Relaxed crystal structures

CaZr2N3 (Pnma), relaxed in r2SCAN:
{"group": "Pnma", "cell": {"a": 6.615, "b": 4.657, "c": 9.854}, "sites": [["Ca", "4c", 0.121, 0.25, 0.0774], ["Zr", "4c", 0.1318, 0.25, 0.747], ["Zr", "4c", 0.1207, 0.25, 0.4135], ["N", "4c", 0.3521, 0.25, 0.5909], ["N", "4c", 0.3853, 0.25, 0.9101], ["N", "4c", 0.3737, 0.25, 0.2502]]}

MgTi2N3 (Pnma), relaxed in r2SCAN:
{"group": "Pnma", "cell": {"a": 6.004, "b": 4.244, "c": 8.99}, "sites": [["Mg", "4c", 0.1204, 0.25, 0.08], ["Ti", "4c", 0.1306, 0.25, 0.748], ["Ti", "4c", 0.1234, 0.25, 0.4141], ["N", "4c", 0.3649, 0.25, 0.5878], ["N", "4c", 0.3799, 0.25, 0.9138], ["N", "4c", 0.3749, 0.25, 0.2495]]}

CaHf2N3 (Pnma), relaxed in r2SCAN:
{"group": "Pnma", "cell": {"a": 6.55, "b": 4.606, "c": 9.757}, "sites": [["Ca", "4c", 0.1212, 0.25, 0.077], ["Hf", "4c", 0.1299, 0.25, 0.748], ["Hf", "4c", 0.1216, 0.25, 0.4137], ["N", "4c", 0.3517, 0.25, 0.5916], ["N", "4c", 0.3859, 0.25, 0.9096], ["N", "4c", 0.3739, 0.25, 0.2504]]}

CdHf2N3 (Pnma), relaxed in r2SCAN:
{"group": "Pnma", "cell": {"a": 6.571, "b": 4.562, "c": 9.738}, "sites": [["Cd", "4c", 0.1164, 0.25, 0.0748], ["Hf", "4c", 0.1316, 0.25, 0.7526], ["Hf", "4c", 0.1178, 0.25, 0.4121], ["N", "4c", 0.3523, 0.25, 0.5929], ["N", "4c", 0.3908, 0.25, 0.9087], ["N", "4c", 0.3743, 0.25, 0.2517]]}

SrZr2N3 (Pnma), relaxed in r2SCAN:
{"group": "Pnma", "cell": {"a": 6.964, "b": 4.717, "c": 10.082}, "sites": [["Sr", "4c", 0.1141, 0.25, 0.0694], ["Zr", "4c", 0.144, 0.25, 0.736], ["Zr", "4c", 0.1105, 0.25, 0.4077], ["N", "4c", 0.3202, 0.25, 0.5815], ["N", "4c", 0.3931, 0.25, 0.9021], ["N", "4c", 0.366, 0.25, 0.249]]}

MgHf2N3 (P-3m1), relaxed in r2SCAN:
{"group": "P-3m1", "cell": {"a": 3.177, "c": 7.766}, "sites": [["Mg", "1a", 0, 0, 0], ["Hf", "2d", "1/3", "2/3", 0.328], ["N", "1b", 0, 0, 0.5], ["N", "2d", "1/3", "2/3", 0.8281]]}
